Relaxed structures: Bi(0001) on Ti2N(110) (anti-rutile structure)

The metal film is strained to fit the substrate, and the learned potential PET-MAD placed it. DFT then relaxed the substrate's upper half and the film's two nearest planes, with the rest of the film rigid.

The strained film alone (36 Bi atoms), relaxed in r2SCAN+rVV10:
36
Lattice="-6.9649 3.0186 0 -6.9649 -12.0743 0 0 0 32.907" pbc="T T F"
Bi -6.539 -5.224 16.332
Bi -6.592 -9.94 16.409
Bi -3.562 -5.928 16.561
Bi -10.501 -6.907 16.904
Bi -6.941 0.354 16.98
Bi -10.69 -9.628 18.315
Bi -7.159 -7.544 18.263
Bi -13.681 -9.117 18.577
Bi -8.992 -1.286 18.599
Bi -4.856 -1.09 18.589
Bi -6.819 -3.521 18.823
Bi -11.061 -4.719 18.946
Bi -10.959 -9.425 21.413
Bi -6.316 -8.922 21.413
Bi -8.638 -5.401 21.413
Bi -3.994 -4.898 21.413
Bi -6.316 -1.376 21.413
Bi -1.673 -0.873 21.413
Bi -8.638 -10.432 23.026
Bi -10.959 -6.91 23.026
Bi -6.316 -6.407 23.026
Bi -8.638 -2.885 23.026
Bi -3.994 -2.382 23.026
Bi -6.316 1.14 23.026
Bi -13.281 -8.419 25.424
Bi -8.638 -7.916 25.424
Bi -10.959 -4.395 25.424
Bi -6.316 -3.891 25.424
Bi -8.638 -0.37 25.424
Bi -3.994 0.133 25.424
Bi -10.959 -9.425 27.037
Bi -6.316 -8.922 27.037
Bi -8.638 -5.401 27.037
Bi -3.994 -4.898 27.037
Bi -6.316 -1.376 27.037
Bi -1.673 -0.873 27.037

The substrate's slab alone (30 N and 60 Ti atoms), relaxed in r2SCAN+rVV10:
90
Lattice="-6.9649 3.0186 0 -6.9649 -12.0743 0 0 0 32.907" pbc="T T F"
Ti -10.447 -9.058 5.5
Ti -10.447 -6.04 5.5
Ti -10.447 -3.021 5.5
Ti -3.482 -3.021 5.5
Ti -3.482 -0.002 5.5
N -6.966 -9.058 6.722
N -6.966 -6.039 6.722
N -6.966 -3.02 6.722
N -6.966 -0.002 6.722
N -0.001 -0.002 6.722
Ti -8.343 -10.567 6.791
Ti -12.555 -7.548 6.793
N -10.449 -7.548 6.791
Ti -8.343 -7.548 6.791
Ti -5.59 -7.548 6.793
N -10.449 -4.53 6.791
Ti -8.343 -4.529 6.791
Ti -5.59 -4.53 6.793
N -3.484 -4.53 6.791
Ti -8.343 -1.511 6.791
Ti -5.59 -1.511 6.793
N -3.484 -1.511 6.791
Ti -1.378 -1.511 6.791
Ti -5.59 1.507 6.793
N -3.484 1.507 6.791
Ti -10.448 -9.057 8.202
Ti -10.448 -6.038 8.202
Ti -3.483 -6.039 8.202
Ti -3.483 -3.02 8.202
Ti -3.483 -0.001 8.202
Ti -6.966 -9.056 8.864
Ti -6.966 -6.037 8.864
Ti -6.966 -3.019 8.864
Ti -6.966 0 8.864
Ti -0.001 0 8.864
Ti -9.032 -10.565 10.272
N -6.965 -10.565 10.272
N -10.447 -9.056 10.272
Ti -11.863 -7.546 10.272
Ti -9.032 -7.546 10.272
N -6.965 -7.546 10.272
Ti -4.898 -7.546 10.272
N -10.447 -6.037 10.272
N -3.482 -6.037 10.272
Ti -9.032 -4.528 10.272
N -6.965 -4.528 10.272
Ti -4.898 -4.528 10.272
N -3.482 -3.019 10.272
Ti -9.032 -1.509 10.272
N -6.965 -1.509 10.272
Ti -4.898 -1.509 10.272
Ti -2.067 -1.509 10.272
N -3.482 0 10.272
N -6.965 1.509 10.272
Ti -4.898 1.509 10.272
Ti -6.965 -9.056 11.679
Ti -6.965 -6.037 11.679
Ti -6.965 -3.019 11.679
Ti -6.965 0 11.679
Ti 0 0 11.679
Ti -10.448 -9.057 12.34
Ti -10.448 -6.038 12.34
Ti -3.483 -6.038 12.34
Ti -3.483 -3.02 12.34
Ti -3.483 -0.001 12.34
N -10.447 -7.548 13.75
N -10.447 -4.53 13.75
N -3.482 -4.53 13.75
N -3.482 -1.511 13.75
N -3.482 1.507 13.75
Ti -8.342 -10.567 13.752
N -6.965 -9.057 13.821
Ti -12.553 -7.548 13.752
Ti -8.342 -7.548 13.752
Ti -5.589 -7.548 13.752
N -6.965 -6.039 13.821
Ti -8.342 -4.529 13.752
Ti -5.589 -4.53 13.752
N -6.965 -3.02 13.821
Ti -8.342 -1.511 13.752
Ti -5.588 -1.511 13.752
Ti -1.377 -1.511 13.752
N -6.965 -0.002 13.821
N 0 -0.002 13.821
Ti -5.589 1.508 13.752
Ti -10.448 -9.058 15.042
Ti -10.448 -6.039 15.042
Ti -10.448 -3.021 15.042
Ti -3.483 -3.021 15.042
Ti -3.483 -0.002 15.042

The strained film alone (36 Bi atoms), relaxed in r2SCAN+rVV10:
36
Lattice="-6.9649 3.0186 0 -6.9649 -12.0743 0 0 0 32.907" pbc="T T F"
Bi -10.223 -9.265 17.036
Bi -5.58 -8.762 17.036
Bi -7.901 -5.24 17.036
Bi -3.258 -4.737 17.036
Bi -5.58 -1.215 17.036
Bi -0.936 -0.712 17.036
Bi -7.852 -10.228 18.656
Bi -10.174 -6.706 18.656
Bi -5.53 -6.203 18.656
Bi -7.852 -2.682 18.656
Bi -3.209 -2.178 18.656
Bi -5.53 1.343 18.656
Bi -12.105 -7.957 21.253
Bi -7.462 -7.454 21.253
Bi -9.783 -3.932 21.253
Bi -5.14 -3.429 21.253
Bi -7.462 0.093 21.253
Bi -2.818 0.596 21.253
Bi -9.783 -8.963 22.866
Bi -5.14 -8.46 22.866
Bi -7.462 -4.938 22.866
Bi -2.818 -4.435 22.866
Bi -5.14 -0.914 22.866
Bi -0.497 -0.41 22.866
Bi -7.462 -9.969 25.264
Bi -9.783 -6.448 25.264
Bi -5.14 -5.945 25.264
Bi -7.462 -2.423 25.264
Bi -2.818 -1.92 25.264
Bi -5.14 1.602 25.264
Bi -12.105 -7.957 26.877
Bi -7.462 -7.454 26.877
Bi -9.783 -3.932 26.877
Bi -5.14 -3.429 26.877
Bi -7.462 0.093 26.877
Bi -2.818 0.596 26.877
